Relaxed surfaces of Ru7B3 (P63mc)

Miller indices refer to the conventional cell with roughly a = 7.5 Å, c = 4.7 Å. A slab's termination, or an adsorbate's site, needn't be the most stable one. Unless it was free, the lattice is the bulk crystal's, which may come from another functional.

A (10-10) slab with Ru2 beyond the crystal's formula (B24Ru58), relaxed in r2SCAN:
82
Lattice="4.7026 0 0 0 14.9207 0 0 0 28.4535" pbc="T T F"
Ru 4.382 0 7.591
Ru 2.055 0 8.383
Ru 2.079 7.46 8.525
B 3.459 1.663 8.733
Ru 0.822 2.267 8.721
Ru 0.822 12.654 8.721
B 3.459 13.258 8.733
Ru 0.811 5.069 8.774
B 3.408 5.778 8.786
B 3.408 9.143 8.786
Ru 0.811 9.851 8.774
Ru 3.282 3.7 9.403
Ru 3.282 11.22 9.403
Ru 4.528 7.46 9.621
Ru 0.013 0 10.091
B 1.259 3.725 10.227
B 1.259 11.196 10.227
Ru 2.41 1.402 10.676
Ru 2.376 6.088 10.705
Ru 2.376 8.833 10.705
Ru 2.41 13.518 10.676
Ru 0.046 2.336 11.309
Ru 0.022 5.188 11.302
Ru 0.022 9.732 11.302
Ru 0.046 12.585 11.309
B 3.813 7.46 11.658
B 3.603 0 11.836
Ru 2.425 3.745 12.038
Ru 2.425 11.175 12.038
Ru 0.952 0 12.666
Ru 0.933 7.46 12.705
B 1.335 2.149 13.01
B 1.322 5.346 13.004
B 1.322 9.574 13.004
B 1.335 12.772 13.01
Ru 3.248 1.356 13.448
Ru 3.261 6.121 13.422
Ru 3.261 8.8 13.422
Ru 3.248 13.564 13.448
Ru 0.086 3.745 13.68
Ru 0.086 11.175 13.68
Ru 2.438 3.745 14.774
Ru 2.438 11.175 14.774
Ru 0.896 1.356 15.005
Ru 0.91 6.121 15.031
Ru 0.91 8.8 15.031
Ru 0.896 13.564 15.005
B 3.687 2.149 15.444
B 3.674 5.346 15.449
B 3.674 9.574 15.449
B 3.687 12.772 15.444
Ru 3.284 7.46 15.749
Ru 3.303 0 15.787
Ru 0.074 3.745 16.416
Ru 0.074 11.175 16.416
B 1.251 0 16.618
B 1.462 7.46 16.795
Ru 2.397 2.336 17.144
Ru 2.397 12.585 17.144
Ru 2.373 5.188 17.152
Ru 2.373 9.732 17.152
Ru 0.025 6.088 17.749
Ru 0.025 8.833 17.749
Ru 0.059 1.402 17.778
Ru 0.059 13.518 17.778
B 3.61 3.725 18.227
B 3.61 11.196 18.227
Ru 2.364 0 18.362
Ru 2.177 7.46 18.833
Ru 0.931 3.7 19.051
Ru 0.931 11.22 19.051
B 1.108 1.663 19.72
Ru 3.174 2.267 19.732
Ru 3.163 5.069 19.679
B 1.057 5.778 19.667
B 1.057 9.143 19.667
Ru 3.163 9.851 19.679
Ru 3.174 12.654 19.732
B 1.108 13.258 19.72
Ru 4.431 7.46 19.929
Ru 4.406 0 20.071
Ru 2.031 0 20.863

A (10-10) slab with B3Ru5 beyond the crystal's formula (B24Ru54), relaxed in r2SCAN:
78
Lattice="4.7026 0 0 0 14.9207 0 0 0 26.2298" pbc="T T F"
Ru 2.023 11.19 7.431
Ru 0.824 1.316 7.672
Ru 0.824 6.145 7.672
Ru 0.822 8.818 7.673
B 3.377 9.527 7.656
B 3.377 12.854 7.656
Ru 0.822 13.563 7.673
B 3.629 2.09 7.984
B 3.629 5.371 7.984
Ru 3.264 7.484 8.253
Ru 3.264 14.897 8.253
Ru 4.467 11.19 8.497
Ru 4.681 3.73 8.875
B 1.268 7.471 9.152
B 1.268 14.91 9.152
Ru 2.338 2.315 9.596
Ru 2.338 5.145 9.596
Ru 2.361 9.807 9.615
Ru 2.361 12.574 9.615
Ru 0.003 1.393 10.2
Ru 0.003 6.067 10.2
Ru 4.701 8.923 10.196
Ru 4.701 13.458 10.196
B 3.794 11.19 10.545
B 3.595 3.73 10.633
Ru 2.397 -0.001 10.963
Ru 2.397 7.461 10.963
Ru 0.91 3.73 11.534
Ru 0.912 11.19 11.603
B 1.286 1.605 11.9
B 1.286 5.856 11.9
B 1.292 9.076 11.896
B 1.292 13.305 11.896
Ru 3.229 2.382 12.326
Ru 3.229 5.078 12.326
Ru 3.239 9.844 12.309
Ru 3.239 12.537 12.309
Ru 0.049 7.464 12.563
Ru 0.049 14.917 12.563
Ru 2.4 7.464 13.667
Ru 2.4 14.917 13.667
Ru 0.877 2.382 13.904
Ru 0.877 5.078 13.904
Ru 0.888 9.844 13.921
Ru 0.888 12.537 13.921
B 3.638 1.605 14.33
B 3.638 5.856 14.33
B 3.644 9.076 14.334
B 3.644 13.305 14.334
Ru 3.263 11.19 14.627
Ru 3.261 3.73 14.696
Ru 0.045 -0.001 15.267
Ru 0.045 7.461 15.267
B 1.243 3.73 15.597
B 1.443 11.19 15.685
Ru 2.355 1.393 16.03
Ru 2.355 6.067 16.03
Ru 2.349 8.923 16.034
Ru 2.349 13.458 16.034
Ru 4.689 2.315 16.634
Ru 4.689 5.145 16.634
Ru 0.01 9.807 16.615
Ru 0.01 12.574 16.615
B 3.619 7.471 17.078
B 3.619 14.91 17.078
Ru 2.33 3.73 17.354
Ru 2.116 11.19 17.733
Ru 0.912 7.484 17.977
Ru 0.912 14.897 17.977
B 1.277 2.09 18.245
B 1.277 5.371 18.245
Ru 3.175 1.316 18.557
Ru 3.175 6.145 18.557
Ru 3.173 8.818 18.556
B 1.026 9.527 18.574
B 1.026 12.854 18.574
Ru 3.173 13.563 18.556
Ru 4.375 11.19 18.799

A (10-10) slab with B3Ru3 beyond the crystal's formula (B24Ru52), relaxed in r2SCAN:
76
Lattice="7.4603 0 0 0 9.4052 0 0 0 26.2298" pbc="T T F"
Ru 3.759 7.184 7.475
B 1.996 6.046 7.635
Ru 1.453 4.012 7.708
Ru 1.379 8.476 7.661
Ru 6.121 8.523 7.678
B 2.065 1.093 7.946
B 5.382 5.859 7.929
B 5.416 1.043 7.994
Ru 0.03 1.459 8.345
Ru 7.383 6.092 8.384
Ru 3.715 0.071 8.672
Ru 3.715 4.796 8.819
B 7.361 3.543 8.965
B 0.019 8.088 9.139
Ru 5.145 2.39 9.526
Ru 2.339 2.392 9.579
Ru 2.369 7.09 9.661
Ru 5.095 7.056 9.698
Ru 1.401 0.033 10.171
Ru 6.068 0.022 10.189
Ru 1.397 4.703 10.225
Ru 6.036 4.686 10.174
B 3.768 1.092 10.578
B 3.712 5.705 10.664
Ru 7.445 2.361 10.907
Ru 0.007 7.005 10.986
Ru 3.732 3.804 11.565
Ru 3.706 8.576 11.555
B 1.591 3.414 11.904
B 5.862 3.448 11.936
B 1.613 8.123 11.886
B 5.838 8.106 11.876
Ru 2.375 1.478 12.313
Ru 5.078 1.506 12.305
Ru 5.076 6.171 12.349
Ru 2.376 6.187 12.351
Ru 7.457 9.374 12.528
Ru 0.005 4.668 12.598
Ru 7.459 2.312 13.665
Ru 7.451 7.027 13.68
Ru 2.376 3.823 13.901
Ru 5.084 3.834 13.931
Ru 2.375 8.538 13.899
Ru 5.066 8.555 13.866
B 1.614 1.087 14.323
B 5.845 1.07 14.326
B 1.593 5.75 14.342
B 5.862 5.767 14.329
Ru 3.711 1.509 14.648
Ru 3.734 6.158 14.692
Ru 0.018 9.37 15.232
Ru 7.454 4.7 15.341
B 3.729 8.073 15.559
B 3.766 3.42 15.656
Ru 1.422 2.38 16.049
Ru 6.073 2.366 16.037
Ru 1.391 7.06 16.012
Ru 6.062 7.041 16.069
Ru 5.103 0.004 16.531
Ru 2.376 0.033 16.573
Ru 2.349 4.746 16.651
Ru 5.151 4.733 16.697
B 0.03 1.041 17.085
B 7.358 5.888 17.282
Ru 3.719 7.141 17.398
Ru 3.723 2.416 17.563
Ru 0.04 3.804 17.888
Ru 7.392 8.454 17.853
B 5.423 3.391 18.234
B 2.076 3.442 18.285
B 5.388 8.199 18.291
Ru 1.46 6.361 18.523
Ru 1.39 1.42 18.568
Ru 6.133 1.469 18.554
B 2.003 8.396 18.595
Ru 3.771 0.119 18.757

A (10-10) slab with B3Ru5 beyond the crystal's formula (B24Ru54), relaxed in r2SCAN:
78
Lattice="4.7026 0 0 0 14.9207 0 0 0 26.2298" pbc="T T F"
Ru 2.09 3.69 7.44
Ru 2.329 11.074 7.404
Ru 0.823 1.328 7.681
B 3.408 2.026 7.689
B 3.386 5.449 7.7
Ru 0.781 6 7.673
B 3.435 12.774 7.725
Ru 0.82 13.522 7.686
B 3.749 9.519 8.012
Ru 3.297 14.883 8.268
Ru 3.23 7.529 8.4
Ru 4.51 3.707 8.581
Ru 0.019 11.2 8.75
B 1.186 7.549 8.959
B 1.276 14.899 9.141
Ru 2.364 2.33 9.627
Ru 2.316 5.09 9.619
Ru 2.357 9.843 9.648
Ru 2.344 12.553 9.602
Ru 4.702 1.409 10.208
Ru 4.658 6.047 10.161
Ru 0.007 8.818 10.162
Ru 0.02 13.517 10.219
B 3.753 3.72 10.585
B 3.681 11.157 10.653
Ru 2.366 7.46 10.908
Ru 2.397 14.909 10.959
Ru 0.888 3.724 11.586
Ru 0.866 11.16 11.56
B 1.303 1.604 11.901
B 1.298 5.841 11.856
B 1.327 9.056 11.901
B 1.301 13.308 11.9
Ru 3.244 2.378 12.337
Ru 3.232 5.079 12.313
Ru 3.248 12.546 12.318
Ru 3.251 9.832 12.369
Ru 0.058 7.457 12.535
Ru 0.047 0 12.583
Ru 2.398 7.46 13.646
Ru 2.409 0.003 13.695
Ru 0.881 2.382 13.917
Ru 0.893 5.083 13.893
Ru 0.897 9.835 13.912
Ru 0.9 12.549 13.861
B 3.654 5.856 14.328
B 3.652 9.073 14.329
B 3.678 13.325 14.329
B 3.65 1.619 14.374
Ru 3.239 3.736 14.644
Ru 3.217 11.221 14.67
Ru 0.014 0 15.322
Ru 0.045 7.472 15.271
B 1.402 3.74 15.645
B 1.329 11.224 15.577
Ru 2.351 6.051 16.022
Ru 2.371 8.864 16.011
Ru 2.306 1.413 16.069
Ru 2.359 13.563 16.068
Ru 4.668 2.371 16.611
Ru 0.013 5.13 16.603
Ru 4.695 9.828 16.628
Ru 0.006 12.538 16.581
B 3.627 7.482 17.089
B 3.538 14.832 17.271
Ru 2.37 11.181 17.48
Ru 2.159 3.754 17.649
Ru 0.879 14.852 17.83
Ru 0.946 7.498 17.962
B 1.397 12.862 18.218
B 1.034 2.011 18.529
B 1.056 5.434 18.541
Ru 3.174 6.133 18.549
Ru 3.172 8.859 18.544
B 1.084 9.607 18.505
Ru 3.132 1.46 18.556
Ru 4.441 3.77 18.789
Ru 4.68 11.307 18.826

A (10-10) slab with B3Ru3 beyond the crystal's formula (B24Ru52), relaxed in r2SCAN:
76
Lattice="4.7026 0 0 0 14.9207 0 0 0 26.2298" pbc="T T F"
Ru 2.087 11.164 7.425
Ru 0.792 6.137 7.674
Ru 0.818 8.82 7.681
B 3.409 9.528 7.659
B 3.388 12.907 7.685
Ru 0.793 13.478 7.684
B 3.614 5.361 8
B 3.89 1.984 8.195
Ru 3.259 7.485 8.27
Ru 3.262 0.029 8.429
Ru 4.51 11.191 8.567
Ru 0.009 3.713 8.892
B 1.213 0.093 8.986
B 1.263 7.458 9.149
Ru 2.356 2.319 9.628
Ru 2.306 5.115 9.588
Ru 2.369 9.803 9.617
Ru 2.309 12.546 9.619
Ru 0.025 1.364 10.19
Ru 4.695 6.069 10.218
Ru 4.699 8.903 10.199
Ru 4.661 13.48 10.159
B 3.601 3.729 10.626
B 3.765 11.191 10.577
Ru 2.36 14.904 10.941
Ru 2.384 7.454 10.96
Ru 0.889 3.707 11.537
Ru 0.887 11.187 11.598
B 1.306 1.583 11.93
B 1.272 5.853 11.914
B 1.292 9.066 11.899
B 1.274 13.299 11.873
Ru 3.221 2.378 12.327
Ru 3.21 5.079 12.321
Ru 3.233 9.843 12.323
Ru 3.219 12.54 12.312
Ru 0.032 7.459 12.562
Ru 0.042 14.9 12.564
Ru 2.383 0.001 13.668
Ru 2.394 7.481 13.666
Ru 0.858 2.381 13.909
Ru 0.87 5.082 13.903
Ru 0.868 9.841 13.918
Ru 0.882 12.538 13.906
B 3.623 1.607 14.316
B 3.657 5.877 14.299
B 3.643 13.315 14.331
B 3.625 9.082 14.357
Ru 3.238 11.194 14.631
Ru 3.24 3.754 14.693
Ru 0.033 0.006 15.27
Ru 0.008 7.477 15.289
B 1.249 3.731 15.604
B 1.414 11.19 15.652
Ru 2.344 1.391 16.012
Ru 2.377 6.096 16.04
Ru 2.348 13.478 16.031
Ru 2.309 8.901 16.071
Ru 4.658 2.345 16.642
Ru 0.005 5.142 16.602
Ru 4.661 9.835 16.611
Ru 0.017 12.578 16.613
B 3.614 0.002 17.08
B 3.564 7.368 17.244
Ru 2.36 3.747 17.338
Ru 2.159 11.19 17.663
Ru 0.91 7.431 17.801
B 1.539 5.476 18.035
Ru 0.908 14.896 17.959
B 1.263 2.1 18.23
Ru 3.145 8.903 18.546
B 1.036 9.474 18.545
Ru 3.17 13.561 18.549
Ru 3.143 1.323 18.556
B 1.058 12.853 18.571
Ru 4.438 11.217 18.805
